Relaxed structures: C2/c Bi2Se3O10(11-1) on F-43m GaSb(110)

2 cells of Bi2Se3O10(11-1) on 6 of GaSb(110), with [1-10] along [1-10]; the film is strained by +2.8% and −3.4% in the plane and +1.1% along its normal. The learned potential PET-MAD placed the film on the substrate, for up to three pairs of terminations. DFT then relaxed up to 6 Å on each side of the interface, with the rest of the substrate held and the rest of the film rigid, and the same atoms of each slab alone.

The interface (32 Bi, 66 Ga, 160 O, 66 Sb and 48 Se atoms), relaxed in r2SCAN+rVV10:
372
Lattice="-8.6404 0 0 -4.3202 -18.3291 0 0 0 60.48" pbc="T T F"
Sb -10.806 -16.593 7.062
Sb -6.486 -16.593 7.062
Sb -10.806 -10.483 7.062
Sb -6.486 -10.483 7.062
Sb -6.486 -4.373 7.062
Sb -2.166 -4.373 7.062
Ga -8.648 -17.871 7.841
Ga -4.328 -17.871 7.841
Ga -8.648 -11.761 7.841
Ga -4.328 -11.761 7.841
Ga -8.648 -5.651 7.841
Ga -4.328 -5.651 7.841
Ga -10.796 -15.303 9.399
Ga -6.476 -15.303 9.399
Ga -10.796 -9.193 9.399
Ga -6.476 -9.193 9.399
Ga -6.476 -3.083 9.399
Ga -2.155 -3.083 9.399
Sb -8.637 -13.761 9.527
Sb -4.317 -13.761 9.527
Sb -8.637 -7.652 9.527
Sb -4.317 -7.652 9.527
Sb -8.637 -1.542 9.527
Sb -4.317 -1.542 9.527
Sb -10.797 -16.777 11.634
Sb -6.477 -16.777 11.634
Sb -10.797 -10.667 11.634
Sb -6.477 -10.667 11.634
Sb -6.477 -4.557 11.634
Sb -2.157 -4.557 11.634
Ga -8.637 -18.314 11.67
Ga -4.317 -18.314 11.67
Ga -8.637 -12.205 11.67
Ga -4.317 -12.205 11.67
Ga -8.637 -6.095 11.67
Ga -4.317 -6.095 11.67
Ga -10.801 -15.274 13.816
Ga -6.48 -15.274 13.816
Sb -8.64 -13.747 13.816
Sb -4.32 -13.747 13.816
Ga -6.48 -9.165 13.816
Ga -2.16 -9.165 13.816
Sb -8.64 -7.637 13.816
Sb -4.32 -7.637 13.816
Ga -6.48 -3.055 13.816
Ga -2.16 -3.055 13.816
Sb -8.64 -1.527 13.816
Sb -4.32 -1.527 13.816
Sb -10.8 -16.802 15.976
Sb -6.48 -16.802 15.976
Ga -8.64 -12.219 15.976
Ga -4.32 -12.219 15.976
Sb -10.8 -10.692 15.976
Sb -6.48 -10.692 15.976
Ga -8.64 -6.11 15.976
Ga -4.32 -6.11 15.976
Sb -6.48 -4.582 15.976
Sb -2.16 -4.582 15.976
Ga -4.32 0 15.976
Ga 0 0 15.976
Ga -10.801 -15.274 18.136
Ga -6.48 -15.274 18.136
Sb -8.64 -13.747 18.136
Sb -4.32 -13.747 18.136
Ga -6.48 -9.165 18.136
Ga -2.16 -9.165 18.136
Sb -8.64 -7.637 18.136
Sb -4.32 -7.637 18.136
Ga -6.48 -3.055 18.136
Ga -2.16 -3.055 18.136
Sb -8.64 -1.527 18.136
Sb -4.32 -1.527 18.136
Sb -10.8 -16.802 20.296
Sb -6.48 -16.802 20.296
Ga -8.64 -12.219 20.296
Ga -4.32 -12.219 20.296
Sb -10.8 -10.692 20.296
Sb -6.48 -10.692 20.296
Ga -8.64 -6.11 20.296
Ga -4.32 -6.11 20.296
Sb -6.48 -4.582 20.296
Sb -2.16 -4.582 20.296
Ga -4.32 0 20.296
Ga 0 0 20.296
Ga -10.801 -15.274 22.456
Ga -6.48 -15.274 22.456
Sb -8.64 -13.747 22.456
Sb -4.32 -13.747 22.456
Ga -6.48 -9.165 22.456
Ga -2.16 -9.165 22.456
Sb -8.64 -7.637 22.456
Sb -4.32 -7.637 22.456
Ga -6.48 -3.055 22.456
Ga -2.16 -3.055 22.456
Sb -8.64 -1.527 22.456
Sb -4.32 -1.527 22.456
Ga -4.35 -6.004 24.501
Ga -12.955 -18.319 24.617
Ga -4.312 -12.248 24.623
Sb -10.781 -10.735 24.572
Sb -6.511 -10.74 24.581
Ga -8.632 -6.041 24.562
Sb -2.165 -4.55 24.608
Sb -10.786 -16.799 24.705
Sb -6.502 -16.804 24.656
Ga -8.654 -12.318 24.679
Sb -6.485 -4.495 24.664
Ga -4.326 -0.037 24.678
Ga -6.523 -9.083 26.623
Ga -2.228 -9.134 26.643
Sb -4.354 -7.613 26.559
Sb -4.319 -13.878 26.749
Sb -8.709 -7.594 26.702
Sb -8.633 -1.572 26.743
Ga -2.162 -3.086 26.808
Ga -6.506 -15.371 26.911
Sb -8.66 -13.761 26.931
Ga -6.429 -3.05 26.931
Sb -4.261 -1.493 26.94
Ga -10.768 -15.359 26.996
Ga -4.391 -11.758 28.21
Ga -4.325 -5.769 28.358
Ga -8.662 -5.709 28.528
Ga -8.893 -11.706 28.623
Sb -6.547 -10.437 28.849
Ga -0.016 -0.049 28.873
Ga -8.388 -18.108 29.05
Sb -2.43 -10.249 28.976
Sb -2.225 -4.407 29.135
Sb -6.44 -4.508 29.227
Sb -10.757 -16.951 29.255
Sb -6.279 -16.57 29.257
O -8.711 -1.665 30.09
O -8.957 -12.506 30.459
O -3.892 -0.567 30.949
O -6.303 -1.649 31.369
Se -7.933 -1.832 31.565
Bi -6.231 -12.041 31.736
Bi -4.116 -2.967 31.675
O -4.812 -13.719 31.802
O -9.653 -10.162 31.777
O -6.844 -9.253 31.825
Se -9.57 -11.803 31.853
Se -5.184 -8.959 32.043
O -4.096 -16.173 32.055
Se -2.614 -0.149 32.093
O -11.014 -12.443 32.244
O -1.758 -6.993 32.163
O -8.359 -3.243 32.271
Bi -10.874 -17.202 32.377
O -4.71 -10.585 32.378
O -2.543 -4.465 32.423
O -8.381 -0.532 32.473
O -9.88 -15.207 32.703
O -7.67 -6.168 32.654
O -2.601 -1.758 32.734
Se -5.02 -15.04 32.902
O -8.398 -12.246 32.929
Bi -8.673 -8.212 32.902
Se -2.697 -5.991 33.189
O -7.785 -17.582 33.261
O -5.16 -8.188 33.558
O -4.922 -3.484 33.656
O -6.079 -12.65 33.825
Se -9.026 -14.866 34.113
Se -6.81 -5.791 34.053
O -3.968 -14.632 34.189
Bi -3.234 -12.582 34.507
O -1.633 -5.605 34.483
Bi -0.959 -3.414 34.45
O -7.008 -10.234 34.594
O -4.987 -1.059 34.645
O -12.027 -17.439 34.73
O -10.148 -8.316 34.674
O -7.707 -4.59 34.849
O -10.037 -13.781 34.952
O -7.365 -7.212 35.003
O -1.437 -0.481 35.01
O -9.416 -16.265 35.095
Se -6.921 -11.862 35.102
O -9.933 -10.972 35.216
O -3.654 -9.873 35.158
Se -5.006 -2.678 35.168
O -7.854 -1.822 35.255
O -6.538 -15.721 35.511
O -4.403 -6.585 35.524
Se -8.508 -0.326 35.505
Bi -7.945 -17.89 35.566
Se -10.73 -9.588 35.563
Bi -5.708 -8.735 35.672
O -3.354 -2.846 35.75
O -5.411 -11.791 35.954
O -3.057 -12.857 36.774
O -0.897 -3.693 36.774
Bi -11.399 -16.053 36.96
Bi -9.239 -6.889 36.96
O -12.722 -18.21 37.098
Se -6.441 -15.222 37.075
O -10.562 -9.045 37.098
Se -4.28 -6.057 37.075
O -7.172 -13.782 37.37
O -5.012 -4.618 37.37
O -9.824 -17.616 37.489
O -7.664 -8.451 37.489
O -4.888 -15.003 37.571
Se -10.143 -12.92 37.571
O -2.728 -5.839 37.571
Se -7.983 -3.755 37.571
O -7.1 -10.934 37.684
O -4.939 -1.77 37.684
O -7.142 -16.425 37.954
O -10.086 -14.558 38.01
O -4.982 -7.261 37.954
O -7.926 -5.394 38.01
Bi -5.31 -12.251 38.074
Bi -3.15 -3.087 38.074
O -4.492 -10.156 38.194
O -2.332 -0.992 38.194
Se -8.022 -9.801 38.553
Se -5.862 -0.637 38.553
O -10.634 -12.151 39.003
O -8.474 -2.986 39.003
O -11.731 -16.572 39.1
O -9.571 -7.408 39.1
Se -3.549 -9.747 39.553
Se -1.389 -0.583 39.553
O -7.072 -9.393 39.905
O -4.912 -0.229 39.905
Bi -8.413 -16.461 40.023
Bi -6.253 -7.296 40.023
O -3.64 -14.161 40.093
O -6.597 -12.283 40.134
O -1.48 -4.996 40.093
O -4.437 -3.118 40.134
O -6.633 -17.782 40.423
O -4.473 -8.617 40.423
Se -12.223 -15.8 40.531
O -8.844 -13.709 40.523
Se -10.063 -6.636 40.531
O -6.684 -4.545 40.523
O -3.908 -11.098 40.615
O -1.748 -1.933 40.615
O -6.556 -14.927 40.721
O -4.396 -5.762 40.721
Se -7.29 -13.489 41.016
O -9.644 -10.504 40.993
Se -5.13 -4.324 41.016
O -7.484 -1.339 40.993
Bi -10.975 -12.662 41.146
Bi -8.814 -3.498 41.146
O -10.666 -15.862 41.322
O -8.506 -6.697 41.322
O -8.319 -16.808 42.26
O -6.159 -7.643 42.26
Bi -5.861 -10.839 42.446
Bi -3.7 -1.675 42.446
O -7.184 -12.995 42.584
Se -9.543 -10.008 42.561
O -5.023 -3.831 42.584
Se -7.383 -0.843 42.561
O -12.434 -17.733 42.856
O -10.274 -8.568 42.856
O -4.286 -12.401 42.975
O -2.126 -3.237 42.975
Se -6.765 -16.87 43.057
O -7.99 -9.789 43.058
Se -4.605 -7.705 43.057
O -5.83 -0.625 43.058
O -3.721 -14.885 43.171
O -1.561 -5.72 43.171
O -10.244 -11.211 43.44
O -8.084 -2.047 43.44
O -4.548 -9.344 43.496
O -2.388 -0.179 43.496
Bi -10.572 -16.202 43.56
Bi -8.412 -7.037 43.56
O -9.754 -14.106 43.681
O -7.594 -4.942 43.681
Se -4.644 -13.751 44.039
Se -2.484 -4.587 44.039
O -7.256 -16.101 44.49
O -5.096 -6.937 44.49
O -6.193 -11.358 44.587
O -4.032 -2.193 44.587
Se -8.811 -13.697 45.039
Se -6.651 -4.533 45.039
O -3.694 -13.344 45.392
O -1.534 -4.179 45.392
Bi -2.874 -11.246 45.509
Bi -0.714 -2.082 45.509
O -8.902 -18.111 45.58
O -11.859 -16.233 45.621
O -6.742 -8.946 45.58
O -9.699 -7.068 45.621
O -9.735 -12.568 45.91
O -7.575 -3.403 45.91
O -5.466 -17.66 46.01
Se -6.685 -10.586 46.017
O -3.306 -8.495 46.01
Se -4.525 -1.421 46.017
O -9.17 -15.048 46.101
O -7.01 -5.884 46.101
O -9.658 -9.713 46.207
O -7.498 -0.548 46.207
Se -12.552 -17.439 46.502
O -6.265 -14.454 46.48
Se -10.392 -8.274 46.502
O -4.105 -5.29 46.48
Bi -7.596 -16.613 46.632
Bi -5.436 -7.448 46.632
O -5.128 -10.647 46.809
O -2.968 -1.483 46.809
O -11.301 -11.558 47.823
O -9.141 -2.393 47.823
Bi -11.095 -14.731 47.859
Bi -8.935 -5.566 47.859
O -12.437 -16.893 48.049
Se -6.179 -13.902 48.026
O -10.277 -7.729 48.049
Se -4.019 -4.737 48.026
O -9.62 -16.32 48.296
O -6.877 -12.444 48.264
O -7.46 -7.155 48.296
O -4.717 -3.28 48.264
Se -9.673 -11.68 48.432
Se -7.513 -2.515 48.432
O -4.645 -13.827 48.58
O -6.837 -9.605 48.569
O -2.485 -4.662 48.58
O -4.677 -0.44 48.569
O -7.051 -15.095 48.849
O -4.891 -5.93 48.849
O -9.65 -13.312 48.92
O -7.49 -4.147 48.92
O -6.383 -17.885 49.108
O -4.223 -8.721 49.108
Bi -5.059 -10.828 49.161
Bi -2.898 -1.664 49.161
Se -9.918 -17.62 49.431
Se -7.758 -8.455 49.431
O -9.835 -10.905 49.961
O -7.675 -1.74 49.961
O -11.358 -15.16 50.061
O -9.198 -5.996 50.061
Se -5.396 -17.541 50.461
Se -3.236 -8.377 50.461
O -8.894 -17.13 50.668
O -6.734 -7.965 50.668
O -3.503 -12.583 50.764
O -1.343 -3.418 50.764
Bi -7.942 -15.087 50.859
Bi -5.782 -5.923 50.859
O -6.544 -10.883 50.972
O -4.384 -1.718 50.972
O -6.255 -13.55 51.238
O -4.095 -4.386 51.238
Se -3.366 -14.237 51.334
O -3.503 -9.82 51.325
Se -1.206 -5.073 51.334
O -1.343 -0.655 51.325
O -6.291 -16.371 51.368
O -4.131 -7.206 51.368
Bi -10.555 -11.547 51.876
Bi -8.395 -2.382 51.876
Se -6.725 -12.138 52.03
Se -4.565 -2.974 52.03
O -10.594 -13.879 52.213
O -8.359 -12.388 52.239
O -8.433 -4.715 52.213
O -6.199 -3.224 52.239
O -5.938 -11.948 53.408
O -3.778 -2.783 53.408

The strained slab of C2/c Bi2Se3O10(11-1) alone (32 Bi, 160 O and 48 Se atoms), relaxed in r2SCAN+rVV10:
240
Lattice="-8.6404 0 0 -4.3202 -18.3291 0 0 0 38.4" pbc="T T F"
O -11.049 -11.511 7.645
O -8.886 -2.346 7.644
O -8.519 -11.166 8.645
O -6.359 -1.999 8.65
O -6.291 -9.644 8.813
O -4.129 -0.479 8.812
Se -10.142 -11.373 8.955
Se -7.982 -2.208 8.957
Bi -6.295 -11.936 9.111
Bi -4.134 -2.771 9.11
O -4.08 -16.289 9.618
Se -4.838 -9.271 9.636
O -1.92 -7.124 9.618
Se -2.676 -0.107 9.636
O -4.671 -13.662 9.68
O -2.512 -4.498 9.68
O -10.556 -9.98 9.816
O -8.397 -0.815 9.817
O -10.279 -12.638 10.014
O -8.12 -3.474 10.014
Bi -11.073 -17.567 10.107
Bi -8.913 -8.402 10.106
O -4.688 -10.91 10.215
O -2.528 -1.746 10.215
O -10.107 -15.521 10.308
O -7.946 -6.356 10.307
Se -4.962 -15.103 10.526
Se -2.802 -5.939 10.526
O -7.585 -17.502 10.928
O -5.425 -8.336 10.928
O -7.035 -12.575 11.017
O -4.874 -3.41 11.017
Se -9.075 -15.038 11.536
Se -6.916 -5.873 11.535
Bi -3.117 -12.672 11.821
Bi -0.958 -3.508 11.822
O -3.967 -14.772 11.881
O -1.808 -5.608 11.88
O -11.93 -17.572 12.131
O -7.184 -10.174 12.067
O -9.771 -8.407 12.13
O -5.024 -1.009 12.067
O -9.981 -13.888 12.418
O -3.531 -9.694 12.411
O -7.821 -4.723 12.418
O -1.37 -0.53 12.411
Se -7.168 -11.809 12.558
Se -5.007 -2.644 12.558
O -9.376 -16.333 12.677
O -9.937 -11.059 12.72
O -7.216 -7.168 12.677
O -7.776 -1.895 12.72
O -6.555 -15.762 12.925
O -4.394 -6.598 12.925
Se -10.639 -9.605 12.952
Se -8.479 -0.441 12.952
Bi -7.899 -17.93 13.115
Bi -5.739 -8.766 13.115
O -5.536 -11.94 13.158
O -3.376 -2.776 13.158
O -3.054 -12.857 14.17
O -0.893 -3.692 14.17
Bi -11.396 -16.053 14.356
Bi -9.236 -6.888 14.356
O -12.719 -18.209 14.494
Se -6.437 -15.221 14.471
O -10.559 -9.044 14.494
Se -4.277 -6.057 14.471
O -7.169 -13.782 14.766
O -5.009 -4.617 14.766
O -9.821 -17.615 14.885
O -7.661 -8.45 14.885
O -4.884 -15.003 14.967
Se -10.14 -12.919 14.966
O -2.724 -5.838 14.967
Se -7.98 -3.755 14.966
O -7.096 -10.934 15.08
O -4.936 -1.769 15.08
O -7.138 -16.425 15.35
O -4.978 -7.26 15.35
O -10.083 -14.558 15.406
O -7.923 -5.393 15.406
Bi -5.307 -12.251 15.47
Bi -3.147 -3.086 15.47
O -4.489 -10.156 15.59
O -2.328 -0.991 15.59
Se -8.019 -9.801 15.949
Se -5.859 -0.636 15.949
O -10.631 -12.15 16.399
O -8.471 -2.986 16.399
O -11.728 -16.572 16.496
O -9.568 -7.407 16.496
Se -3.546 -9.747 16.949
Se -1.385 -0.582 16.949
O -7.069 -9.393 17.301
O -4.909 -0.228 17.301
Bi -8.409 -16.46 17.419
Bi -6.249 -7.295 17.419
O -3.637 -14.16 17.489
O -6.594 -12.282 17.53
O -1.477 -4.995 17.489
O -4.434 -3.117 17.53
O -6.63 -17.782 17.819
O -4.47 -8.617 17.819
Se -12.22 -15.8 17.926
O -8.841 -13.709 17.919
Se -10.06 -6.635 17.926
O -6.681 -4.544 17.919
O -3.905 -11.098 18.011
O -1.745 -1.933 18.011
O -6.553 -14.927 18.117
O -4.392 -5.762 18.117
Se -7.287 -13.488 18.412
O -9.64 -10.503 18.389
Se -5.127 -4.324 18.412
O -7.48 -1.339 18.389
Bi -10.971 -12.662 18.542
Bi -8.811 -3.497 18.542
O -10.663 -15.861 18.718
O -8.503 -6.697 18.718
O -8.316 -16.807 19.656
O -6.156 -7.643 19.656
Bi -5.857 -10.839 19.842
Bi -3.697 -1.674 19.842
O -7.18 -12.995 19.98
Se -9.539 -10.007 19.957
O -5.02 -3.83 19.98
Se -7.379 -0.843 19.957
O -12.431 -17.732 20.252
O -10.271 -8.567 20.252
O -4.282 -12.401 20.371
O -2.122 -3.236 20.371
Se -6.762 -16.869 20.453
O -7.987 -9.788 20.454
Se -4.602 -7.705 20.453
O -5.826 -0.624 20.454
O -3.718 -14.884 20.567
O -1.558 -5.72 20.567
O -10.24 -11.211 20.836
O -8.08 -2.046 20.836
O -4.544 -9.343 20.892
O -2.384 -0.179 20.892
Bi -10.569 -16.201 20.956
Bi -8.409 -7.036 20.956
O -9.751 -14.106 21.076
O -7.591 -4.941 21.076
Se -4.641 -13.751 21.435
Se -2.48 -4.586 21.435
O -7.253 -16.101 21.886
O -5.093 -6.936 21.886
O -6.189 -11.358 21.982
O -4.029 -2.193 21.982
Se -8.808 -13.697 22.435
Se -6.648 -4.532 22.435
O -3.691 -13.343 22.788
O -1.53 -4.178 22.788
Bi -2.871 -11.246 22.905
Bi -0.711 -2.081 22.905
O -8.899 -18.11 22.975
O -11.856 -16.232 23.017
O -6.739 -8.946 22.975
O -9.696 -7.068 23.017
O -9.732 -12.567 23.306
O -7.572 -3.403 23.306
O -5.462 -17.659 23.406
Se -6.682 -10.585 23.413
O -3.302 -8.494 23.406
Se -4.521 -1.421 23.413
O -9.167 -15.048 23.497
O -7.007 -5.883 23.497
O -9.655 -9.712 23.603
O -7.495 -0.548 23.603
Se -12.549 -17.438 23.898
O -6.262 -14.454 23.875
Se -10.389 -8.274 23.898
O -4.102 -5.289 23.875
Bi -7.593 -16.612 24.028
Bi -5.433 -7.447 24.028
O -5.124 -10.647 24.204
O -2.964 -1.482 24.204
O -11.298 -11.557 25.219
O -9.138 -2.393 25.219
Bi -11.092 -14.73 25.255
Bi -8.932 -5.566 25.255
O -12.434 -16.893 25.445
Se -6.176 -13.901 25.422
O -10.274 -7.729 25.445
Se -4.016 -4.737 25.422
O -9.617 -16.32 25.692
O -6.874 -12.443 25.66
O -7.457 -7.155 25.692
O -4.713 -3.279 25.66
Se -9.67 -11.679 25.828
Se -7.51 -2.515 25.828
O -4.642 -13.827 25.976
O -6.834 -9.605 25.965
O -2.482 -4.662 25.976
O -4.674 -0.44 25.965
O -7.048 -15.094 26.244
O -4.888 -5.93 26.244
O -9.647 -13.312 26.316
O -7.487 -4.147 26.316
O -6.38 -17.885 26.504
O -4.22 -8.72 26.504
Bi -5.055 -10.828 26.557
Bi -2.895 -1.663 26.557
Se -9.915 -17.619 26.827
Se -7.755 -8.455 26.827
O -9.832 -10.904 27.357
O -7.672 -1.739 27.357
O -11.355 -15.16 27.457
O -9.195 -5.995 27.457
Se -5.393 -17.541 27.856
Se -3.233 -8.376 27.856
O -8.891 -17.129 28.064
O -6.731 -7.965 28.064
O -3.5 -12.582 28.16
O -1.34 -3.418 28.16
Bi -7.939 -15.087 28.255
Bi -5.779 -5.922 28.255
O -6.54 -10.882 28.368
O -4.38 -1.718 28.368
O -6.252 -13.55 28.634
O -4.092 -4.385 28.634
Se -3.363 -14.237 28.73
O -3.499 -9.819 28.721
Se -1.203 -5.072 28.73
O -1.339 -0.655 28.721
O -6.288 -16.37 28.764
O -4.128 -7.205 28.764
Bi -10.552 -11.546 29.272
Bi -8.391 -2.382 29.272
Se -6.722 -12.138 29.426
Se -4.562 -2.973 29.426
O -10.59 -13.879 29.609
O -8.356 -12.388 29.635
O -8.43 -4.714 29.609
O -6.196 -3.223 29.635
O -5.934 -11.947 30.804
O -3.774 -2.783 30.804
